Relaxed structures: Fm-3m ThO2(110) on P4mm BaTiO3(110)

1 cell of ThO2(110) on 1 of BaTiO3(110), with [1-10] along [001]; the film is strained by +2.2% and +0.6% in the plane and −1.4% along its normal. The learned potential PET-MAD placed the film on the substrate, for up to three pairs of terminations. DFT then relaxed up to 6 Å on each side of the interface, with the rest of the substrate held and the rest of the film rigid, and the same atoms of each slab alone.

The interface (7 Ba, 41 O, 10 Th and 7 Ti atoms), relaxed in r2SCAN+rVV10:
65
Lattice="4.0379 0 0 0 5.6231 0 0 0 51.84" pbc="T T F"
O 1.973 1.396 6.545
Ba 4.036 5.618 7.566
O 3.964 2.929 7.728
Ti 2.059 2.592 7.809
O 1.956 4.353 9.052
O 1.985 1.456 9.216
Ti 2.103 5.542 10.522
O 3.947 5.612 10.52
Ba 0.016 2.79 10.565
O 1.974 1.406 11.947
O 1.974 4.217 11.947
Ba 0.013 0 13.353
Ti 2.087 2.812 13.353
O 3.953 2.812 13.353
O 1.974 1.406 14.759
O 1.974 4.217 14.759
Ti 2.087 0 16.165
O 3.953 0 16.165
Ba 0.013 2.812 16.165
O 1.974 1.406 17.571
O 1.974 4.217 17.571
Ba 0.013 0 18.977
Ti 2.087 2.812 18.977
O 3.953 2.812 18.977
O 1.968 1.445 20.352
O 1.975 4.236 20.433
Ba 0.024 2.831 21.721
O 3.925 0.024 21.774
Ti 2.122 5.595 21.831
O 1.987 1.544 23.06
O 1.915 4.448 23.364
Ti 2.105 2.769 24.334
O 3.922 2.974 24.513
Ba 3.981 0.096 25.457
O 1.918 1.71 25.852
O 3.941 4.022 27.773
O 3.945 1.275 27.974
Th 1.927 2.579 28.016
O 1.924 4.017 29.839
Th 3.943 5.408 29.769
O 1.925 1.179 29.853
O 3.943 1.187 31.785
Th 1.925 2.591 31.814
O 3.943 3.981 31.785
O 1.925 1.178 33.736
O 1.923 4.006 33.732
Th 3.943 5.403 33.734
O 3.942 1.194 35.681
Th 1.924 2.592 35.682
O 3.944 3.989 35.684
O 1.925 1.178 37.633
O 1.923 4.006 37.63
Th 3.943 5.403 37.631
O 3.942 1.194 39.579
Th 1.924 2.592 39.58
O 3.944 3.989 39.582
O 1.923 1.171 41.52
O 1.923 4.006 41.519
Th 3.945 5.402 41.495
O 3.945 1.172 43.471
O 3.946 4.002 43.472
Th 1.926 2.587 43.604
Th 3.949 5.397 45.236
O 1.925 1.082 45.339
O 1.925 4.087 45.341

The strained slab of Fm-3m ThO2(110) alone (20 O and 10 Th atoms), relaxed in r2SCAN+rVV10:
30
Lattice="4.0379 0 0 0 5.6231 0 0 0 30.72" pbc="T T F"
O 3.95 1.284 6.662
O 3.95 3.905 6.662
Th 1.933 2.595 6.76
Th 3.951 5.406 8.44
O 1.932 1.197 8.535
O 1.932 3.994 8.535
O 3.951 1.2 10.491
Th 1.932 2.596 10.524
O 3.951 3.991 10.49
O 1.933 1.183 12.439
O 1.931 4.011 12.435
Th 3.951 5.408 12.437
O 3.95 1.199 14.384
Th 1.932 2.597 14.386
O 3.952 3.994 14.388
O 1.933 1.183 16.337
O 1.931 4.011 16.333
Th 3.951 5.408 16.335
O 3.95 1.199 18.282
Th 1.932 2.597 18.284
O 3.952 3.994 18.285
O 1.931 1.176 20.223
O 1.931 4.011 20.222
Th 3.953 5.407 20.199
O 3.952 1.177 22.175
O 3.954 4.007 22.175
Th 1.934 2.592 22.307
Th 3.957 5.402 23.939
O 1.932 1.087 24.042
O 1.933 4.092 24.044
